Relaxed surfaces of ZnGa3AuPt (P4/nmm)

Miller indices refer to the conventional cell with roughly a = 4.2 Å, c = 11.9 Å. A slab's termination, or an adsorbate's site, needn't be the most stable one. Unless it was free, the lattice is the bulk crystal's, which may come from another functional.

A (102) slab (6 Au, 18 Ga, 6 Pt and 6 Zn atoms), relaxed in r2SCAN:
36
Lattice="4.2109 0 0 0 14.7584 0 0 0 22.9602" pbc="T T F"
Ga 1.053 5.577 7.357
Ga 1.053 13.397 7.408
Ga 3.158 2.131 7.472
Zn 3.158 9.396 7.525
Au 1.053 10.799 7.874
Au 3.158 6.885 7.952
Pt 1.053 3.272 8.218
Pt 3.158 14.483 8.178
Zn 1.053 8.235 8.634
Ga 3.158 12.018 8.706
Ga 3.158 4.468 9.049
Ga 1.053 0.879 9.092
Ga 1.053 10.685 10.526
Zn 3.158 6.856 10.587
Ga 3.158 14.388 10.725
Ga 1.053 3.228 10.754
Au 1.053 8.211 11.254
Pt 3.158 11.885 11.26
Pt 1.053 0.812 11.7
Au 3.158 4.485 11.706
Ga 3.158 9.468 12.206
Ga 1.053 13.067 12.236
Ga 3.158 2.011 12.434
Zn 1.053 5.84 12.373
Ga 1.053 8.228 13.911
Ga 3.158 11.817 13.868
Ga 1.053 0.678 14.255
Zn 3.158 4.461 14.326
Pt 3.158 9.424 14.743
Pt 1.053 12.972 14.782
Au 1.053 5.811 15.008
Au 3.158 1.897 15.086
Zn 1.053 3.3 15.435
Ga 1.053 10.566 15.488
Ga 3.158 7.119 15.603
Ga 3.158 14.058 15.553

A (101) slab (6 Au, 18 Ga, 6 Pt and 6 Zn atoms), relaxed in r2SCAN:
36
Lattice="4.2109 0 0 0 12.8303 0 0 0 26.0982" pbc="T T F"
Ga 1.053 2.464 7.35
Pt 3.158 3.741 7.764
Ga 1.053 5.153 8.131
Au 1.053 0.062 8.521
Zn 3.158 11.417 8.603
Ga 3.158 1.505 8.965
Ga 1.053 7.577 9.128
Au 3.158 8.992 9.518
Zn 1.053 10.486 9.822
Ga 3.158 4.18 10.226
Pt 1.053 5.531 10.757
Ga 1.053 0.587 11.105
Ga 3.158 6.931 11.148
Pt 3.158 1.929 11.487
Ga 1.053 3.35 12.091
Zn 3.158 9.646 12.087
Au 1.053 11.143 12.369
Ga 3.158 12.605 12.909
Ga 1.053 6.145 13.189
Au 3.158 7.608 13.729
Ga 3.158 2.57 14.007
Zn 1.053 9.105 14.011
Pt 1.053 3.991 14.612
Ga 3.158 5.333 14.993
Ga 1.053 11.819 14.951
Pt 3.158 0.389 15.341
Ga 1.053 1.74 15.872
Zn 3.158 8.265 16.276
Au 1.053 9.758 16.58
Ga 3.158 11.173 16.971
Ga 1.053 4.416 17.133
Zn 1.053 7.334 17.496
Au 3.158 5.858 17.577
Ga 3.158 0.768 17.967
Pt 1.053 2.179 18.334
Ga 3.158 3.456 18.748

A (203) slab (12 Au, 36 Ga, 12 Pt and 12 Zn atoms), relaxed in r2SCAN with the first 28 atoms held:
72
Lattice="4.2109 0 0 0 27.3335 0 0 0 26.2791" pbc="T T F"
Pt 1.053 4.267 11.03
Zn 1.053 9.288 11.272
Zn 3.158 22.955 11.272
Pt 3.158 0.642 11.515
Ga 3.158 5.554 11.701
Ga 1.053 19.221 11.701
Au 1.053 24.332 11.99
Ga 1.053 1.968 12.206
Ga 3.158 15.635 12.206
Au 3.158 20.605 12.422
Ga 1.053 12.049 12.711
Ga 3.158 25.716 12.711
Pt 1.053 16.96 12.897
Zn 3.158 8.315 13.14
Zn 1.053 21.982 13.14
Pt 3.158 13.336 13.382
Ga 1.053 4.581 13.568
Ga 3.158 18.248 13.568
Au 1.053 9.692 13.857
Ga 3.158 0.995 14.073
Ga 1.053 14.662 14.073
Au 3.158 5.965 14.289
Ga 3.158 11.076 14.578
Ga 1.053 24.742 14.578
Pt 1.053 2.32 14.764
Zn 1.053 7.342 15.007
Zn 3.158 21.009 15.007
Pt 3.158 26.03 15.249
Ga 1.053 1.701 7.278
Pt 3.158 2.913 7.884
Zn 3.158 25.154 8.111
Ga 1.053 21.294 8.17
Au 1.053 26.596 8.272
Ga 1.053 4.254 8.437
Ga 3.158 17.708 8.66
Au 3.158 22.67 8.67
Ga 3.158 0.595 8.936
Ga 1.053 14.171 9.131
Pt 1.053 19.004 9.168
Zn 1.053 24.081 9.342
Pt 3.158 15.395 9.676
Ga 1.053 6.563 9.837
Ga 3.158 20.289 9.822
Zn 3.158 10.332 9.967
Au 1.053 11.75 10.127
Ga 1.053 16.711 10.325
Ga 3.158 2.99 10.404
Au 3.158 7.861 10.538
Ga 3.158 13.104 10.791
Ga 1.053 26.699 10.905
Ga 3.158 3.598 15.374
Ga 1.053 17.192 15.488
Au 1.053 22.436 15.741
Ga 1.053 27.306 15.875
Ga 3.158 13.585 15.954
Au 3.158 18.546 16.152
Zn 1.053 19.964 16.312
Ga 3.158 23.734 16.442
Ga 1.053 10.007 16.457
Pt 1.053 14.901 16.603
Zn 3.158 6.216 16.937
Pt 3.158 11.293 17.111
Ga 3.158 16.126 17.148
Ga 1.053 2.368 17.343
Au 1.053 7.626 17.609
Ga 1.053 12.589 17.619
Ga 3.158 26.042 17.843
Au 3.158 3.7 18.007
Ga 3.158 9.003 18.109
Zn 1.053 5.142 18.169
Pt 1.053 0.05 18.395
Ga 3.158 1.262 19.001

A (103) slab (16 Au, 48 Ga, 16 Pt and 16 Zn atoms), relaxed in r2SCAN:
96
Lattice="8.4218 0 0 0 17.5063 0 0 0 25.7605" pbc="T T F"
Ga 1.038 0.003 7.16
Ga 5.288 -0.002 7.157
Au 1.06 14.878 7.518
Au 5.267 14.876 7.514
Zn 1.91 12.518 7.939
Zn 4.397 12.526 7.934
Ga 3.162 3.379 8.007
Ga 7.374 3.399 8.031
Pt 3.165 0.854 8.146
Pt 7.371 0.898 8.18
Ga 3.165 15.895 8.544
Ga 7.373 15.896 8.51
Ga 1.044 6.839 8.627
Ga 5.278 6.831 8.61
Pt 1.063 4.388 8.995
Pt 5.261 4.38 8.985
Zn 3.16 10.557 9.176
Ga 1.071 1.866 9.282
Ga 5.254 1.861 9.305
Au 3.164 8.01 9.397
Au 7.368 7.97 9.52
Zn 7.378 10.503 9.608
Ga 3.164 5.437 10.013
Ga 7.369 5.404 10.033
Ga 1.034 14.345 10.093
Ga 5.294 14.352 10.093
Au 5.26 11.756 10.241
Au 1.069 11.75 10.257
Zn 5.22 9.152 10.448
Zn 1.104 9.139 10.467
Ga 3.167 0.404 10.707
Ga 7.365 0.415 10.714
Pt 3.16 15.356 11.017
Pt 7.378 15.39 11.022
Ga 3.167 12.827 11.41
Ga 7.374 12.833 11.379
Ga 1.058 3.967 11.483
Ga 5.264 3.968 11.479
Pt 1.061 1.435 11.799
Pt 5.258 1.431 11.829
Zn 3.169 7.568 12.011
Zn 7.382 7.536 12.108
Ga 1.063 16.393 12.136
Ga 5.264 16.387 12.14
Au 3.152 5.025 12.647
Au 7.378 4.989 12.665
Ga 1.067 11.299 12.838
Ga 5.271 11.326 12.832
Ga 3.157 2.426 12.856
Ga 7.375 2.399 12.861
Au 1.071 8.7 13.046
Au 5.267 8.735 13.028
Zn 5.264 6.189 13.586
Ga 3.16 14.838 13.558
Ga 7.382 14.844 13.554
Zn 1.055 6.156 13.683
Pt 3.163 12.29 13.895
Pt 7.388 12.293 13.864
Ga 3.165 9.757 14.211
Ga 7.382 9.756 14.214
Ga 1.057 0.897 14.284
Ga 5.271 0.891 14.315
Pt 5.268 15.841 14.671
Pt 1.064 15.874 14.677
Ga 1.057 13.32 14.987
Ga 5.281 13.31 14.98
Zn 3.12 4.586 15.227
Zn 7.425 4.573 15.246
Au 3.155 1.975 15.437
Au 7.385 1.969 15.452
Ga 3.19 16.886 15.601
Ga 7.352 16.879 15.6
Ga 1.059 8.288 15.681
Ga 5.277 8.32 15.66
Zn 5.268 3.222 16.086
Au 5.278 5.755 16.174
Au 1.06 5.714 16.297
Ga 3.153 11.858 16.411
Ga 7.391 11.864 16.389
Zn 1.064 3.168 16.517
Pt 3.161 9.336 16.699
Pt 7.385 9.345 16.708
Ga 3.18 6.885 17.067
Ga 7.368 6.894 17.084
Ga 1.059 15.336 17.15
Ga 5.273 15.335 17.184
Pt 5.274 12.827 17.514
Pt 1.059 12.871 17.548
Ga 1.062 10.346 17.686
Ga 5.272 10.325 17.663
Zn 2.313 1.207 17.754
Zn 8.248 1.199 17.76
Au 3.164 16.353 18.176
Au 7.378 16.355 18.18
Ga 3.186 13.721 18.533
Ga 7.358 13.726 18.536
